Computed properties of Ba2YS3 (C2/m)

The starting structure is a guess, made by putting other elements into a known structure and scaling its cell.

r2SCAN: meta-GGA DFT (our DFT code), gave the structure
PBEsol: plane-wave DFT (our DFT code), relaxed for itself
SevenNet-l3i5: machine-learned potential, relaxed for itself

Computing times, on virtual CPUs of a shared AMD EPYC server
Method | k-points | One run
r2SCAN (our DFT code) | 6×6×5 | 2.1 min on 1 CPU
r2SCAN (VASP) | 6×6×5 | not given
PBEsol (our DFT code) | 6×6×5 | 69 s on 1 CPU
r2SCAN+rVV10+SOC (our DFT code) | 6×6×5 | 1.7 min on 4 CPUs
HSE06 (our DFT code) | 6×6×5 | 2.9 min on 8 CPUs
SevenNet-l3i5 | n/a | under 1 s on 1 CPU
One run is the wall time to compute the 12-atom cell from scratch, at fixed geometry with those k-points, plus any analysis of its bands, orbitals and charges, which differs between methods.

The formation energy's elemental references include the S8 molecule. The density of states is a broadened average over interpolated bands, and can be 20% or more from the value at the Fermi level itself.

data_Ba2YS3
_symmetry_space_group_name_H-M 'C2/m'
_symmetry_Int_Tables_number 12
_cell_length_a 7.393
_cell_length_b 12.783
_cell_length_c 7.549
_cell_angle_alpha 90
_cell_angle_beta 109.09
_cell_angle_gamma 90
loop_
_atom_site_label
_atom_site_fract_x
_atom_site_fract_y
_atom_site_fract_z
S1 0.212 0 0.7149
S2 0.246 0.18 0.2789
Y1 0 0.1676 0.5
Ba1 0 0 0
Ba2 0 0.5 0.5
Ba3 0 0.3399 0

Property | r2SCAN | PBEsol | SevenNet-l3i5
Formation energy (eV/atom) | −2.357 | −2.127 | −2.015
Volume per atom (Å³) | 28.09 | 26.90 | 28.59
Bulk modulus (GPa) | n/a | 61 | 49
Density of states within 0.4 eV of E_F (states/eV per atom) | 0.32 | 0.31 | n/a
Shear modulus (GPa) | n/a | 35 | 26
Debye temperature from elasticity (K) | n/a | 301 | 262
Highest phonon at Γ (cm⁻¹) | n/a | 260 | 234

It has no band gap in r2SCAN, and the states at the Fermi level are mainly Ba d and Y d. It has none in HSE06 either.

At 0 K, PBEsol finds no imaginary vibration at the zone centre.